Relaxed structures from a DFT study of the MnP-type NiSi(010) / 4 atomic planes of rock-salt TiN(001) / MnP-type NiSi(010) junction

They can include metastable forms and reference structures, such as a clean host or a free molecule. Learned potentials proposed many of the starting structures, and made any amorphous part.

The stack (N64Ni142Si142Ti64), relaxed in r2SCAN under constraints:
412
Lattice="11.751 0 0 0.5616 12.142 0 0 0 45" pbc="T T F"
Si 10.032 0.255 6.5
Ni 6.255 0.567 6.5
Si 1.432 0.655 6.5
Ni 3.639 1.174 6.5
Si 5.444 2.683 6.5
Ni 1.667 2.996 6.5
Si 8.595 3.084 6.5
Ni 10.802 3.602 6.5
Si 0.856 5.112 6.5
Ni 8.83 5.424 6.5
Si 4.006 5.512 6.5
Ni 6.214 6.031 6.5
Si 8.019 7.54 6.5
Ni 4.242 7.852 6.5
Si 11.169 7.94 6.5
Ni 1.625 8.459 6.5
Si 3.431 9.968 6.5
Ni 11.405 10.281 6.5
Si 6.581 10.369 6.5
Ni 8.788 10.888 6.5
Si 7.963 0.309 8.167
Ni 9.768 1.818 8.167
Si 0.224 2.337 8.167
Ni 7.152 2.425 8.167
Si 3.375 2.737 8.167
Ni 5.18 4.246 8.167
Si 7.387 4.765 8.167
Ni 2.563 4.853 8.167
Si 10.538 5.165 8.167
Ni 0.592 6.675 8.167
Si 2.799 7.194 8.167
Ni 9.726 7.281 8.167
Si 5.95 7.594 8.167
Ni 7.755 9.103 8.167
Si 9.962 9.622 8.167
Ni 5.138 9.71 8.167
Si 1.361 10.022 8.167
Ni 3.167 11.532 8.167
Si 5.374 12.05 8.167
Ni 12.301 12.138 8.167
Si 10.032 0.255 9.835
Ni 6.255 0.567 9.835
Si 1.432 0.655 9.835
Ni 3.639 1.174 9.835
Si 5.444 2.683 9.835
Ni 1.667 2.996 9.835
Si 8.595 3.084 9.835
Ni 10.802 3.602 9.835
Si 0.856 5.112 9.835
Ni 8.83 5.424 9.835
Si 4.006 5.512 9.835
Ni 6.214 6.031 9.835
Si 8.019 7.54 9.835
Ni 4.242 7.852 9.835
Si 11.169 7.94 9.835
Ni 1.625 8.459 9.835
Si 3.431 9.968 9.835
Ni 11.405 10.281 9.835
Si 6.581 10.369 9.835
Ni 8.788 10.888 9.835
Ni 11.74 0.017 11.526
Si 7.955 0.334 11.486
Ni 9.751 1.845 11.499
Si 0.195 2.374 11.495
Ni 7.151 2.435 11.522
Si 3.412 2.735 11.505
Ni 5.184 4.232 11.494
Si 7.412 4.735 11.492
Ni 2.557 4.847 11.494
Si 10.519 5.153 11.505
Ni 0.565 6.681 11.483
Si 2.781 7.169 11.487
Ni 9.721 7.267 11.482
Si 5.927 7.579 11.501
Ni 7.745 9.095 11.514
Si 9.963 9.607 11.497
Ni 5.143 9.707 11.487
Si 1.344 10.032 11.499
Ni 3.189 11.534 11.494
Si 5.404 12.093 11.527
Si 1.506 0.741 13.093
Ni 1.671 3.039 13.094
Si 0.792 5.139 13.146
Ni 6.217 5.942 13.102
Si 8.029 7.432 13.09
Ni 1.578 8.429 13.135
Si 3.426 9.914 13.111
Si 6.598 10.423 13.108
Ni 8.81 10.934 13.146
Si 10.007 0.304 13.157
Ni 6.325 0.61 13.234
Ni 3.708 1.204 13.199
Si 8.552 3.089 13.233
Ni 10.781 3.664 13.222
Si 4.013 5.432 13.188
Ni 8.831 5.377 13.204
Ni 4.189 7.787 13.171
Si 11.106 7.902 13.215
Ni 11.377 10.28 13.168
Si 5.522 2.736 13.257
Ni 0.041 0.046 14.629
Ni 7.733 9.044 14.597
Si 5.876 7.485 14.72
Ni 5.162 9.682 14.725
Si 1.383 10.072 14.708
Ni 3.194 11.497 14.717
Ni 9.831 1.946 14.781
Si 0.315 2.386 14.844
Si 3.375 2.766 14.831
Ni 2.461 4.785 14.774
Si 2.634 7.086 14.77
Si 9.873 9.684 14.787
Si 5.4 11.94 14.768
Si 8.111 0.409 14.9
Ni 0.45 6.608 14.905
Ni 9.701 7.273 14.938
Ni 5.209 4.226 14.998
Si 7.365 4.861 14.993
Ni 7.247 2.568 15.072
Si 10.393 5.098 15.084
Ni 6.289 0.621 16.191
Ni 3.694 1.075 16.208
Si 7.783 7.485 16.208
Ni 4.153 7.822 16.185
Ni 11.44 10.384 16.197
Si 7.136 10.52 16.186
Si 0.709 4.748 16.339
Ni 1.642 8.526 16.26
Si 1.442 0.458 16.407
Si 10.362 0.455 16.389
Si 3.859 5.54 16.393
Si 11.238 8.097 16.544
Si 3.335 10.044 16.499
Ni 1.824 2.76 16.575
Ni 6.055 6.153 16.648
Si 5.352 2.59 16.687
Ni 8.681 5.485 16.72
Si 8.75 3.174 16.779
Ni 9.115 9.12 16.917
Ni 11.048 2.68 16.967
Ni 8.957 11.693 17.039
Si 5.498 9.21 17.201
N 5.444 2.93 18.524
Ti 1.439 10.493 18.496
N 8.358 2.833 18.597
Ti 3.852 1.347 18.847
Ti 6.781 1.269 18.818
Ti 9.783 1.304 18.85
N 2.485 2.914 18.83
Ti 3.995 4.448 18.837
Ti 7.03 4.499 18.826
N 8.586 5.95 18.796
N 5.621 5.961 18.79
Ti 0.967 1.316 18.859
N 11.306 2.874 18.891
Ti 1.131 4.426 18.856
Ti 10.035 4.498 18.88
N 2.598 5.963 18.912
Ti 4.09 7.38 18.855
Ti 7.182 7.445 18.866
Ti 10.084 7.434 18.873
Ti 1.198 7.47 18.947
N 8.701 8.98 18.891
Ti 7.286 10.52 18.884
Ti 10.326 10.468 18.932
N 5.821 11.978 18.943
N 8.816 11.973 18.915
N 11.459 5.94 18.954
N 5.699 8.972 18.961
N 11.666 9.026 19.047
Ti 4.261 10.575 19.035
N 11.794 11.946 19.022
N 2.927 12.008 19.044
N 2.758 8.984 19.057
N 6.993 4.417 20.85
N 3.901 1.394 20.948
N 6.838 1.377 20.867
N 9.789 1.366 20.938
Ti 5.458 2.92 20.882
Ti 8.366 2.877 20.872
N 4.047 4.424 20.929
N 9.923 4.407 20.915
Ti 5.588 5.938 20.942
N 0.97 1.385 21.014
Ti 2.513 2.906 21.013
Ti 11.321 2.873 20.976
N 1.109 4.415 20.994
Ti 2.661 5.933 21.001
Ti 8.522 5.935 20.958
Ti 11.472 5.932 21.024
N 1.248 7.452 21.006
N 4.179 7.453 20.985
N 7.133 7.46 20.974
N 10.073 7.463 20.974
Ti 5.709 8.945 21.004
Ti 8.677 8.968 21
N 7.268 10.484 20.983
N 10.214 10.489 21.008
Ti 5.863 12.017 21.034
Ti 8.819 12.009 20.986
Ti 2.758 8.984 21.076
Ti 11.644 9.013 21.082
N 1.401 10.493 21.125
N 4.318 10.487 21.099
Ti 2.895 11.998 21.109
Ti 11.773 11.981 21.068
Ti 6.848 1.396 22.993
N 5.448 2.907 23.037
N 8.378 2.89 23.038
Ti 4.045 4.416 23.049
Ti 6.992 4.422 22.974
Ti 3.909 1.398 23.079
Ti 9.789 1.37 23.088
N 2.514 2.905 23.134
N 11.317 2.886 23.125
Ti 1.096 4.399 23.134
Ti 9.902 4.378 23.059
N 5.594 5.939 23.092
N 8.528 5.934 23.105
N 11.45 5.931 23.106
Ti 1.26 7.455 23.122
Ti 4.214 7.464 23.132
Ti 7.135 7.475 23.135
Ti 10.038 7.467 23.115
Ti 7.255 10.471 23.121
Ti 10.198 10.502 23.13
N 5.866 12.007 23.13
N 8.799 12.007 23.094
Ti 0.966 1.381 23.178
N 2.65 5.932 23.166
N 2.784 8.966 23.239
N 5.728 8.973 23.169
N 8.66 8.983 23.153
N 11.599 8.979 23.206
Ti 4.311 10.462 23.206
N 2.934 12.008 23.242
N 11.746 12.006 23.199
Ti 1.398 10.5 23.285
N 7.003 4.41 25.012
N 6.83 1.381 25.063
N 9.737 1.398 25.147
N 9.887 4.354 25.083
Ti 11.417 6.034 25.136
Ti 5.944 12.123 25.131
Ti 11.201 2.802 25.245
Ti 2.596 2.898 25.215
Ti 5.482 2.888 25.205
Ti 8.296 2.856 25.186
N 1.086 4.4 25.185
N 4.085 4.428 25.192
Ti 5.622 5.847 25.189
Ti 8.532 5.827 25.234
N 1.213 7.426 25.213
N 4.207 7.437 25.231
N 7.134 7.446 25.203
N 10.042 7.458 25.184
Ti 8.776 12.03 25.232
N 1.013 1.4 25.323
N 3.965 1.402 25.255
Ti 2.68 5.987 25.293
Ti 2.722 8.856 25.281
Ti 11.555 8.935 25.279
Ti 5.745 9.014 25.287
Ti 8.712 8.999 25.305
N 7.243 10.51 25.271
N 10.178 10.518 25.301
Ti 11.666 11.994 25.276
Ti 2.986 12.099 25.279
N 4.295 10.454 25.472
N 1.39 10.51 25.606
Si 0.875 4.595 26.939
Ni 4.472 7.138 27.127
Si 6.953 7.547 27.071
Ni 4.429 4.502 27.167
Si 4.66 10.66 27.284
Ni 6.984 11.012 27.294
Ni 1.456 1.517 27.404
Si 1.327 10.109 27.43
Ni 4.301 0.774 27.52
Si 6.567 3.266 27.596
Si 10.433 5.276 27.592
Ni 9.53 10.445 27.591
Si 8.099 0.436 27.729
Si 11.008 0.869 27.729
Ni 6.768 5.522 27.835
Ni 2.23 8.064 27.842
Si 9.212 8.219 27.813
Si 3.265 2.736 27.892
Ni 11.312 3.142 27.925
Ni 8.767 3.727 27.855
Ni 11.426 8.609 27.92
Si 2.585 5.847 27.95
Ni 5.756 9 28.478
Ni 3.209 9.988 29.021
Si 2.777 0.146 29.059
Si 5.948 0.348 29.095
Ni 1.185 11.713 29.121
Si 7.848 9.89 29.171
Ni 7.626 1.954 29.325
Ni 5.123 2.511 29.277
Si 5.286 4.911 29.337
Si 8.488 5.366 29.331
Ni 10.311 6.81 29.286
Si 0.791 7.245 29.311
Si 3.963 7.813 29.267
Si 11.096 10.274 29.303
Ni 9.657 0.14 29.415
Si 9.83 2.423 29.392
Si 1.304 2.783 29.358
Ni 0.579 4.985 29.376
Ni 7.712 7.495 29.38
Ni 3.149 4.321 29.508
Si 5.965 7.819 30.784
Si 1.475 10.187 30.841
Si 4.564 10.422 30.809
Ni 4.242 0.606 30.854
Ni 11.378 3.127 30.948
Si 6.514 3.26 30.949
Si 10.561 5.25 30.944
Ni 6.769 5.622 30.921
Ni 2.254 8.06 30.895
Ni 11.387 8.648 30.87
Ni 6.753 11.049 30.92
Si 7.932 0.4 30.979
Si 11.199 0.778 30.954
Ni 1.646 1.229 30.978
Si 3.441 2.691 31.01
Ni 8.731 3.757 30.959
Si 2.001 5.725 30.988
Ni 4.208 6.231 30.965
Si 9.183 8.145 30.953
Ni 9.346 10.445 30.97
Ni 7.685 7.457 32.55
Ni 5.706 9.263 32.545
Si 2.827 0.009 32.582
Ni 9.707 0.14 32.591
Si 5.917 0.449 32.598
Ni 7.721 1.98 32.607
Si 9.936 2.474 32.599
Ni 5.12 2.561 32.62
Si 1.339 2.873 32.593
Ni 3.149 4.383 32.57
Si 5.365 4.921 32.597
Ni 0.538 5.009 32.592
Si 8.492 5.342 32.594
Ni 10.322 6.837 32.594
Si 0.776 7.388 32.569
Si 3.927 7.773 32.613
Si 7.901 9.784 32.598
Ni 3.107 9.866 32.572
Si 11.105 10.167 32.575
Ni 1.151 11.667 32.603
Si 8.004 0.404 34.252
Ni 4.227 0.716 34.252
Si 11.154 0.804 34.252
Ni 1.61 1.323 34.252
Si 3.416 2.832 34.252
Ni 11.39 3.145 34.252
Si 6.566 3.232 34.252
Ni 8.773 3.751 34.252
Si 10.578 5.261 34.252
Ni 6.802 5.573 34.252
Si 1.978 5.661 34.252
Ni 4.185 6.18 34.252
Si 5.99 7.689 34.252
Ni 2.214 8.001 34.252
Si 9.141 8.089 34.252
Ni 11.348 8.608 34.252
Si 1.402 10.117 34.252
Ni 9.376 10.43 34.252
Si 4.553 10.518 34.252
Ni 6.76 11.037 34.252
Si 2.784 0.057 35.92
Ni 9.711 0.145 35.92
Si 5.934 0.458 35.92
Ni 7.74 1.967 35.92
Si 9.947 2.486 35.92
Ni 5.123 2.574 35.92
Si 1.346 2.886 35.92
Ni 3.152 4.395 35.92
Si 5.359 4.914 35.92
Ni 0.535 5.002 35.92
Si 8.509 5.314 35.92
Ni 10.315 6.824 35.92
Si 0.771 7.343 35.92
Ni 7.698 7.43 35.92
Si 3.921 7.743 35.92
Ni 5.726 9.252 35.92
Si 7.934 9.771 35.92
Ni 3.11 9.859 35.92
Si 11.084 10.171 35.92
Ni 1.138 11.681 35.92
Si 8.004 0.404 37.587
Ni 4.227 0.716 37.587
Si 11.154 0.804 37.587
Ni 1.61 1.323 37.587
Si 3.416 2.832 37.587
Ni 11.39 3.145 37.587
Si 6.566 3.232 37.587
Ni 8.773 3.751 37.587
Si 10.578 5.261 37.587
Ni 6.802 5.573 37.587
Si 1.978 5.661 37.587
Ni 4.185 6.18 37.587
Si 5.99 7.689 37.587
Ni 2.214 8.001 37.587
Si 9.141 8.089 37.587
Ni 11.348 8.608 37.587
Si 1.402 10.117 37.587
Ni 9.376 10.43 37.587
Si 4.553 10.518 37.587
Ni 6.76 11.037 37.587

The stack (N64Ni141Si141Ti64), relaxed in r2SCAN under constraints:
410
Lattice="11.751 0 0 0.5616 12.142 0 0 0 45" pbc="T T F"
Si 10.04 0.251 6.5
Ni 6.264 0.564 6.5
Si 1.44 0.651 6.5
Ni 3.647 1.17 6.5
Si 5.452 2.68 6.5
Ni 1.676 2.992 6.5
Si 8.603 3.08 6.5
Ni 10.81 3.599 6.5
Si 0.864 5.108 6.5
Ni 8.838 5.42 6.5
Si 4.015 5.508 6.5
Ni 6.222 6.027 6.5
Si 8.027 7.536 6.5
Ni 4.25 7.849 6.5
Si 11.178 7.937 6.5
Ni 1.634 8.456 6.5
Si 3.439 9.965 6.5
Ni 11.413 10.277 6.5
Si 6.59 10.365 6.5
Ni 8.797 10.884 6.5
Si 7.971 0.305 8.167
Ni 9.777 1.814 8.167
Si 0.233 2.333 8.167
Ni 7.16 2.421 8.167
Si 3.383 2.733 8.167
Ni 5.188 4.243 8.167
Ni 2.572 4.849 8.167
Si 7.396 4.762 8.167
Si 10.546 5.162 8.167
Ni 0.6 6.671 8.167
Si 2.807 7.19 8.167
Ni 9.735 7.278 8.167
Si 5.958 7.59 8.167
Ni 7.763 9.1 8.167
Si 9.97 9.618 8.167
Ni 5.147 9.706 8.167
Si 1.37 10.019 8.167
Ni 3.175 11.528 8.167
Si 5.382 12.047 8.167
Ni 12.31 12.135 8.167
Si 10.04 0.251 9.835
Ni 6.264 0.564 9.835
Si 1.44 0.651 9.835
Ni 3.647 1.17 9.835
Si 5.452 2.68 9.835
Ni 1.676 2.992 9.835
Si 8.603 3.08 9.835
Ni 10.81 3.599 9.835
Si 0.864 5.108 9.835
Ni 8.838 5.42 9.835
Si 4.015 5.508 9.835
Ni 6.222 6.027 9.835
Si 8.027 7.536 9.835
Ni 4.25 7.849 9.835
Si 11.178 7.937 9.835
Ni 1.634 8.456 9.835
Si 3.439 9.965 9.835
Ni 11.413 10.277 9.835
Si 6.59 10.365 9.835
Ni 8.797 10.884 9.835
Ni 11.735 0.017 11.537
Si 7.976 0.335 11.474
Ni 9.755 1.824 11.543
Si 0.201 2.344 11.488
Ni 7.155 2.427 11.514
Si 3.403 2.728 11.512
Ni 5.2 4.228 11.483
Si 7.436 4.712 11.502
Ni 2.568 4.843 11.495
Si 10.529 5.155 11.486
Ni 0.583 6.685 11.479
Si 2.799 7.178 11.489
Ni 9.732 7.265 11.467
Si 5.948 7.577 11.495
Ni 7.759 9.087 11.517
Si 9.976 9.625 11.49
Ni 5.148 9.713 11.495
Si 1.353 10.045 11.493
Ni 3.182 11.54 11.494
Si 5.388 12.092 11.518
Si 1.48 0.706 13.134
Ni 1.645 3.005 13.119
Si 0.793 5.102 13.105
Si 4.058 5.478 13.136
Ni 6.255 5.931 13.108
Si 8.048 7.394 13.073
Ni 4.237 7.83 13.143
Si 11.129 7.964 13.135
Ni 1.594 8.46 13.128
Si 3.423 9.955 13.145
Si 6.612 10.43 13.1
Ni 8.818 10.934 13.12
Ni 6.303 0.622 13.195
Ni 3.685 1.208 13.215
Si 5.523 2.75 13.246
Ni 10.802 3.61 13.159
Ni 8.851 5.308 13.228
Ni 11.379 10.326 13.167
Si 10.011 0.379 13.304
Si 8.612 2.985 13.275
Ni 7.759 9.024 14.579
Ni 0.008 0.058 14.708
Ni 2.516 4.839 14.675
Si 2.688 7.119 14.692
Si 5.917 7.487 14.728
Si 9.895 9.608 14.745
Ni 5.192 9.692 14.711
Si 8.009 0.371 14.821
Si 3.399 2.83 14.786
Ni 0.485 6.651 14.761
Ni 9.732 7.206 14.795
Si 1.349 10.073 14.752
Ni 3.171 11.517 14.803
Si 5.399 11.955 14.781
Si 0.135 2.448 14.91
Ni 5.233 4.27 14.972
Si 7.389 4.847 15.025
Si 10.556 5.046 14.984
Ni 7.257 2.547 15.062
Ni 9.801 1.553 15.62
Si 7.182 10.552 16.135
Ni 3.72 1.17 16.185
Si 7.88 7.429 16.189
Ni 4.172 7.841 16.155
Ni 1.622 8.429 16.216
Ni 11.379 10.223 16.244
Ni 6.276 0.63 16.251
Si 1.506 0.781 16.278
Si 0.95 5.132 16.356
Si 3.868 5.565 16.363
Ni 1.822 3.008 16.48
Si 11.168 7.966 16.475
Si 3.286 9.977 16.494
Ni 8.918 5.468 16.566
Si 5.371 2.667 16.668
Ni 6.07 6.205 16.674
Si 8.699 3.21 16.805
Ni 11.026 3.567 16.788
Ni 9.025 9.21 16.909
Si 10.989 0.107 17.011
Ni 9.071 11.839 16.962
Si 5.478 9.3 17.146
N 5.428 3.06 18.504
N 8.335 3.009 18.619
Ti 6.746 1.416 18.845
Ti 3.839 1.49 18.828
Ti 1.008 1.558 18.776
Ti 9.782 1.576 18.833
N 2.47 3.061 18.833
N 11.283 3.059 18.825
Ti 3.954 4.536 18.822
Ti 1.061 4.566 18.844
Ti 7.027 4.648 18.828
N 5.618 6.088 18.761
N 8.56 6.088 18.832
Ti 4.059 7.489 18.827
Ti 1.396 10.538 18.837
Ti 7.274 10.686 18.793
N 2.333 0.019 18.917
N 8.239 -0.001 18.855
N 11.174 0.013 18.869
N 2.592 6.078 18.925
Ti 1.145 7.537 18.888
Ti 7.194 7.592 18.86
Ti 10.072 7.57 18.852
N 5.691 9.099 18.899
N 8.68 9.122 18.885
Ti 10.218 10.54 18.885
N 5.81 12.131 18.906
Ti 9.977 4.663 18.955
N 11.427 6.064 19.005
N 2.742 9.052 18.966
N 11.604 9.106 19.033
Ti 4.277 10.743 18.954
Ti 8.243 0.015 20.936
Ti 11.167 0.027 20.937
N 3.883 1.528 20.948
N 6.822 1.517 20.897
N 9.762 1.527 20.935
Ti 5.423 3.036 20.921
Ti 8.342 3.017 20.887
N 4.037 4.555 20.892
N 6.972 4.556 20.861
Ti 5.572 6.074 20.899
N 4.169 7.578 20.936
Ti 5.697 9.093 20.936
N 7.252 10.633 20.923
Ti 2.33 0.032 20.993
Ti 5.302 0.015 21.001
N 0.944 1.535 20.962
Ti 2.484 3.049 21.008
Ti 11.298 3.029 20.992
N 1.089 4.557 20.995
N 9.902 4.557 20.963
Ti 2.639 6.056 20.983
Ti 8.516 6.091 21.015
N 1.226 7.58 20.976
N 7.114 7.597 20.953
N 10.047 7.596 21.022
Ti 2.752 9.072 20.983
Ti 8.647 9.114 21.023
N 1.374 10.628 20.956
N 4.296 10.625 20.985
N 10.19 10.633 20.958
Ti 11.452 6.083 21.062
Ti 11.584 9.11 21.052
Ti 6.827 1.511 23.026
N 8.358 3.037 23.038
Ti 4.04 4.555 23.008
Ti 6.982 4.574 23.003
N 2.34 0.002 23.141
N 5.285 0.004 23.115
N 8.218 0.005 23.105
N 11.163 0.013 23.082
Ti 0.946 1.521 23.133
Ti 3.863 1.5 23.107
Ti 9.758 1.54 23.064
N 2.493 3.038 23.126
N 5.433 3.031 23.062
N 11.303 3.036 23.118
Ti 1.084 4.548 23.117
Ti 9.895 4.55 23.076
N 2.637 6.072 23.108
N 5.578 6.077 23.066
Ti 1.231 7.587 23.1
Ti 4.198 7.602 23.058
Ti 7.109 7.593 23.089
N 2.77 9.101 23.124
N 5.714 9.115 23.087
N 8.649 9.116 23.141
Ti 1.393 10.64 23.086
Ti 4.315 10.618 23.073
Ti 7.235 10.618 23.074
Ti 10.178 10.654 23.082
N 8.507 6.086 23.15
N 11.443 6.079 23.189
Ti 10.047 7.59 23.184
N 11.587 9.115 23.167
Ti 5.47 3.119 25.145
N 6.972 4.541 25.069
N 9.887 4.546 25.146
N 4.054 4.565 25.072
N 4.178 7.601 25.133
N 7.221 10.626 25.147
Ti 11.645 12.078 25.137
N 3.85 1.476 25.247
N 6.797 1.497 25.219
N 9.738 1.519 25.159
Ti 8.316 2.99 25.213
Ti 2.593 3.122 25.178
Ti 11.287 3.102 25.185
N 1.117 4.553 25.214
Ti 5.544 6.036 25.232
Ti 8.452 5.972 25.235
Ti 2.661 6.096 25.171
N 1.234 7.578 25.201
N 7.103 7.624 25.246
Ti 2.759 9.09 25.206
Ti 5.682 9.111 25.21
Ti 8.634 9.215 25.164
Ti 11.645 9.166 25.172
N 1.392 10.627 25.193
N 4.291 10.633 25.159
N 10.209 10.623 25.183
Ti 2.916 12.052 25.216
Ti 5.889 12.096 25.15
Ti 11.514 6.107 25.263
Ti 8.778 12.126 25.316
N 0.931 1.489 25.445
N 10.053 7.656 25.431
Ni 4.107 7.613 27.048
Si 4.015 1.339 27.118
Ni 9.969 1.652 27.064
Ni 1.41 4.492 27.107
Si 0.547 0.901 27.222
Ni 6.301 1.647 27.233
Ni 1.653 10.714 27.161
Si 10.116 7.565 27.287
Ni 6.642 7.731 27.299
Ni 11.029 11.32 27.57
Si 8.043 3.06 27.745
Ni 4.257 3.482 27.7
Si 3.348 5.533 27.72
Si 6.249 5.479 27.697
Si 5.456 9.697 27.73
Si 8.84 10.979 27.713
Si 11.105 3.483 27.819
Si 2.158 8.567 27.793
Ni 11.111 5.714 27.898
Ni 8.473 6.053 27.865
Ni 2.394 0.542 28.538
Si 2.366 2.924 28.799
Ni 10.03 9.338 28.882
Si 3.34 10.465 28.938
Ni 5.361 11.718 28.914
Si 6.982 0.329 29.023
Ni 0.356 7.7 29.039
Si 0.493 10.012 29.036
Si 1.197 5.531 29.142
Si 8.183 7.902 29.075
Ni 7.345 9.965 29.121
Si 10.2 0.565 29.231
Ni 0.348 2.023 29.226
Si 5.837 2.875 29.154
Si 5.2 7.404 29.153
Si 9.684 4.91 29.343
Ni 2.956 7.032 29.325
Ni 9.517 2.646 29.412
Ni 7.483 4.436 29.459
Ni 4.937 5.075 29.454
Si 3.608 0.83 30.598
Ni 3.936 3.143 30.656
Si 10.358 7.891 30.693
Ni 3.935 8.839 30.728
Si 5.699 10.34 30.746
Si 8.881 10.548 30.746
Si 0.625 0.464 30.778
Ni 8.528 0.722 30.827
Ni 5.853 1.331 30.829
Ni 1.427 3.859 30.818
Ni 11.206 5.753 30.773
Ni 8.565 6.362 30.783
Ni 6.536 8.2 30.842
Si 1.685 8.259 30.804
Ni 11.09 11.09 30.811
Si 7.693 2.782 30.934
Si 11.009 3.385 30.9
Si 3.142 5.326 30.856
Si 6.37 5.909 30.926
Ni 1.935 10.523 30.88
Ni 2.289 0.256 32.435
Si 2.579 2.559 32.417
Si 5.592 2.971 32.44
Ni 7.487 4.489 32.441
Ni 4.869 5.123 32.435
Si 9.707 5.056 32.434
Ni 2.883 6.953 32.441
Ni 7.418 9.972 32.447
Si 7.08 0.127 32.484
Si 10.285 0.548 32.456
Ni 0.348 2.063 32.463
Ni 9.474 2.67 32.466
Si 1.089 5.437 32.473
Si 5.07 7.524 32.46
Ni 12.016 7.547 32.457
Si 8.276 7.874 32.464
Ni 10.041 9.365 32.459
Si 0.486 9.859 32.5
Si 3.67 10.289 32.46
Ni 5.427 11.8 32.472
Si 0.581 0.512 34.12
Ni 8.555 0.825 34.12
Si 3.731 0.912 34.12
Ni 5.938 1.431 34.12
Si 7.743 2.941 34.12
Ni 3.967 3.253 34.12
Si 10.894 3.341 34.12
Ni 1.35 3.86 34.12
Si 3.155 5.369 34.12
Ni 11.13 5.681 34.12
Si 6.306 5.769 34.12
Ni 8.513 6.288 34.12
Si 10.318 7.797 34.12
Ni 6.541 8.11 34.12
Si 1.718 8.198 34.12
Ni 3.925 8.716 34.12
Si 5.73 10.226 34.12
Ni 1.953 10.538 34.12
Si 8.881 10.626 34.12
Ni 11.088 11.145 34.12
Si 7.112 0.166 35.788
Ni 2.288 0.254 35.788
Si 10.262 0.566 35.788
Ni 0.317 2.075 35.788
Si 2.524 2.594 35.788
Ni 9.451 2.682 35.788
Si 5.674 2.994 35.788
Ni 7.48 4.504 35.788
Si 9.687 5.023 35.788
Ni 4.863 5.11 35.788
Si 1.086 5.423 35.788
Ni 2.891 6.932 35.788
Si 5.099 7.451 35.788
Ni 12.026 7.539 35.788
Si 8.249 7.851 35.788
Ni 10.054 9.361 35.788
Si 0.51 9.879 35.788
Ni 7.438 9.967 35.788
Si 3.661 10.28 35.788
Ni 5.466 11.789 35.788
Si 0.581 0.512 37.455
Ni 8.555 0.825 37.455
Si 3.731 0.912 37.455
Ni 5.938 1.431 37.455
Si 7.743 2.941 37.455
Ni 3.967 3.253 37.455
Si 10.894 3.341 37.455
Ni 1.35 3.86 37.455
Si 3.155 5.369 37.455
Ni 11.13 5.681 37.455
Si 6.306 5.769 37.455
Ni 8.513 6.288 37.455
Si 10.318 7.797 37.455
Ni 6.541 8.11 37.455
Si 1.718 8.198 37.455
Ni 3.925 8.716 37.455
Si 5.73 10.226 37.455
Ni 1.953 10.538 37.455
Si 8.881 10.626 37.455
Ni 11.088 11.145 37.455
